Relaxed structures: P-3m1 MgCl2(0001) on Pa-3 SrN2O6(111)

9 cells of MgCl2(0001) on 1 of SrN2O6(111), with [2-1-10] along [10-1]; the film is strained by +0.2% and +0.2% in the plane and −0.3% along its normal. The learned potential PET-MAD placed the film on the substrate, for up to three pairs of terminations. DFT then relaxed up to 6 Å on each side of the interface, with the rest of the substrate held and the rest of the film rigid, and the same atoms of each slab alone.

The strained slab of P-3m1 MgCl2(0001) alone (72 Cl and 36 Mg atoms), relaxed in r2SCAN+rVV10:
108
Lattice="10.8668 0 0 -5.4334 9.411 0 0 0 33.6" pbc="T T F"
Cl 1.835 1.113 6.718
Cl 5.458 1.112 6.718
Cl 9.078 1.112 6.721
Cl 0.025 4.249 6.72
Cl 3.646 4.25 6.719
Cl 7.267 4.25 6.719
Cl -1.788 7.386 6.718
Cl 1.835 7.387 6.719
Cl 5.457 7.386 6.72
Mg 0.023 2.159 8.092
Mg 3.646 2.16 8.091
Mg 7.266 2.16 8.092
Mg -1.789 5.296 8.091
Mg 1.834 5.298 8.092
Mg 5.456 5.297 8.092
Mg -3.599 8.434 8.092
Mg 0.022 8.434 8.092
Mg 3.645 8.434 8.092
Cl 0.024 0.065 9.454
Cl 3.646 0.067 9.454
Cl 7.269 0.067 9.454
Cl -1.787 3.202 9.454
Cl 1.835 3.204 9.453
Cl 5.458 3.204 9.455
Cl -3.599 6.341 9.454
Cl 0.024 6.34 9.454
Cl 3.647 6.341 9.454
Cl 1.843 1.107 12.534
Cl 5.465 1.107 12.534
Cl 9.087 1.107 12.534
Cl 0.031 4.245 12.534
Cl 3.654 4.245 12.534
Cl 7.276 4.245 12.534
Cl -1.78 7.381 12.534
Cl 1.843 7.381 12.534
Cl 5.465 7.381 12.534
Mg 0.031 2.153 13.896
Mg 3.654 2.153 13.896
Mg 7.276 2.153 13.896
Mg -1.78 5.29 13.896
Mg 1.843 5.29 13.896
Mg 5.465 5.29 13.896
Mg -3.591 8.427 13.896
Mg 0.031 8.427 13.896
Mg 3.654 8.427 13.896
Cl 0.031 0.062 15.258
Cl 3.654 0.062 15.258
Cl 7.276 0.062 15.258
Cl -1.78 3.199 15.258
Cl 1.843 3.199 15.258
Cl 5.465 3.199 15.258
Cl -3.591 6.336 15.258
Cl 0.031 6.336 15.258
Cl 3.654 6.336 15.258
Cl 1.843 1.107 18.361
Cl 5.465 1.107 18.361
Cl 9.087 1.107 18.361
Cl 0.031 4.245 18.361
Cl 3.654 4.245 18.361
Cl 7.276 4.245 18.361
Cl -1.78 7.381 18.361
Cl 1.843 7.381 18.361
Cl 5.465 7.381 18.361
Mg 0.031 2.153 19.723
Mg 3.654 2.153 19.723
Mg 7.276 2.153 19.723
Mg -1.78 5.29 19.723
Mg 1.843 5.29 19.723
Mg 5.465 5.29 19.723
Mg -3.591 8.427 19.723
Mg 0.031 8.427 19.723
Mg 3.654 8.427 19.723
Cl 0.031 0.062 21.084
Cl 3.654 0.062 21.084
Cl 7.276 0.062 21.084
Cl -1.78 3.199 21.084
Cl 1.843 3.199 21.084
Cl 5.465 3.199 21.084
Cl -3.591 6.336 21.084
Cl 0.031 6.336 21.084
Cl 3.654 6.336 21.084
Cl 1.837 1.105 24.151
Cl 5.46 1.105 24.151
Cl 9.082 1.105 24.151
Cl 0.026 4.242 24.151
Cl 3.648 4.242 24.151
Cl 7.271 4.242 24.151
Cl -1.785 7.379 24.151
Cl 1.837 7.379 24.151
Cl 5.46 7.379 24.151
Mg 0.024 2.151 25.512
Mg 3.646 2.151 25.512
Mg 7.269 2.151 25.512
Mg -1.787 5.288 25.512
Mg 1.835 5.288 25.512
Mg 5.457 5.288 25.512
Mg -3.598 8.425 25.512
Mg 0.024 8.425 25.512
Mg 3.646 8.425 25.512
Cl 0.026 0.059 26.882
Cl 3.648 0.059 26.882
Cl 7.271 0.059 26.882
Cl -1.785 3.196 26.882
Cl 1.837 3.196 26.882
Cl 5.459 3.196 26.882
Cl -3.596 6.333 26.882
Cl 0.026 6.333 26.882
Cl 3.648 6.333 26.882
